Relaxed crystal structures

Li3ZnInSi2 (Pmm2), relaxed in r2SCAN+rVV10:
{"group": "Pmm2", "cell": {"a": 4.337, "b": 4.26, "c": 6.199}, "sites": [["Zn", "1a", 0, 0, 0], ["In", "1d", 0.5, 0.5, 0.469], ["Si", "1b", 0, 0.5, 0.2147], ["Si", "1c", 0.5, 0, 0.7485], ["Li", "1d", 0.5, 0.5, 0.0044], ["Li", "1a", 0, 0, 0.4616], ["Li", "1b", 0, 0.5, 0.7596]]}

LiZnInN2 (P-4m2), relaxed in r2SCAN+rVV10:
{"group": "P-4m2", "cell": {"a": 3.416, "c": 5.088}, "sites": [["Zn", "1a", 0, 0, 0], ["Li", "1b", 0.5, 0.5, 0], ["In", "1c", 0.5, 0.5, 0.5], ["N", "2g", 0, 0.5, 0.2259]]}

Li3ZnInSi2 (P63mc), relaxed in r2SCAN+rVV10:
{"group": "P6_3mc", "cell": {"a": 4.269, "c": 15.645}, "sites": [["Zn", "2b", "2/3", "1/3", 0], ["Si", "2b", "1/3", "2/3", 0.0076], ["Li", "2a", 0, 0, 0.0902], ["In", "2b", "1/3", "2/3", 0.1962], ["Si", "2a", 0, 0, 0.2545], ["Li", "2b", "2/3", "1/3", 0.3192], ["Li", "2a", 0, 0, 0.4205]]}

Li3ZnInSi2 (I212121), relaxed in r2SCAN+rVV10:
{"group": "I2_12_12_1", "cell": {"a": 6.125, "b": 6.053, "c": 12.358}, "sites": [["Zn", "4c", 0, 0.25, 0.1146], ["In", "4c", 0, 0.25, 0.6206], ["Si", "4a", 0.7697, 0, 0.25], ["Si", "4b", 0.25, 0.0195, 0], ["Li", "4c", 0, 0.25, 0.3917], ["Li", "4c", 0, 0.25, 0.8791], ["Li", "4a", 0.2124, 0, 0.25]]}

Li3ZnInSi2 (R3m), relaxed in r2SCAN+rVV10:
{"group": "R3m", "cell": {"a": 4.3, "c": 21.269}, "sites": [["Zn", "3a", 0, 0, 0], ["Si", "3a", 0, 0, 0.1249], ["Li", "3a", 0, 0, 0.2526], ["Li", "3a", 0, 0, 0.3753], ["In", "3a", 0, 0, 0.511], ["Si", "3a", 0, 0, 0.637], ["Li", "3a", 0, 0, 0.7616]]}

Li3ZnInSi2 (R3m), relaxed in r2SCAN+rVV10:
{"group": "R3m", "cell": {"a": 4.354, "c": 21.461}, "sites": [["Zn", "3a", 0, 0, 0], ["Si", "3a", 0, 0, 0.1154], ["Li", "3a", 0, 0, 0.29], ["Li", "3a", 0, 0, 0.8837], ["In", "3a", 0, 0, 0.4913], ["Si", "3a", 0, 0, 0.619], ["Li", "3a", 0, 0, 0.7372]]}

Li3ZnInGe2 (R3m), relaxed in r2SCAN+rVV10:
{"group": "R3m", "cell": {"a": 4.358, "c": 21.566}, "sites": [["Zn", "3a", 0, 0, 0], ["Ge", "3a", 0, 0, 0.1253], ["Li", "3a", 0, 0, 0.253], ["Li", "3a", 0, 0, 0.3763], ["In", "3a", 0, 0, 0.5121], ["Ge", "3a", 0, 0, 0.6383], ["Li", "3a", 0, 0, 0.7632]]}

Li3ZnInGe2 (R3m), relaxed in r2SCAN+rVV10:
{"group": "R3m", "cell": {"a": 4.359, "c": 43.222}, "sites": [["Zn", "3a", 0, 0, 0], ["Zn", "3a", 0, 0, 0.7496], ["In", "3a", 0, 0, 0.5031], ["In", "3a", 0, 0, 0.2541], ["Ge", "3a", 0, 0, 0.064], ["Ge", "3a", 0, 0, 0.8107], ["Ge", "3a", 0, 0, 0.5651], ["Ge", "3a", 0, 0, 0.3175], ["Li", "3a", 0, 0, 0.1268], ["Li", "3a", 0, 0, 0.8767], ["Li", "3a", 0, 0, 0.6268], ["Li", "3a", 0, 0, 0.3769], ["Li", "3a", 0, 0, 0.6875], ["Li", "3a", 0, 0, 0.4366]]}

Li3ZnInGe2 (R3m), relaxed in r2SCAN+rVV10:
{"group": "R3m", "cell": {"a": 4.331, "c": 23.303}, "sites": [["Ge", "3a", 0, 0, 0], ["In", "3a", 0, 0, 0.1257], ["Zn", "3a", 0, 0, 0.33], ["Ge", "3a", 0, 0, 0.4991], ["Li", "3a", 0, 0, 0.6118], ["Li", "3a", 0, 0, 0.7315], ["Li", "3a", 0, 0, 0.8762]]}
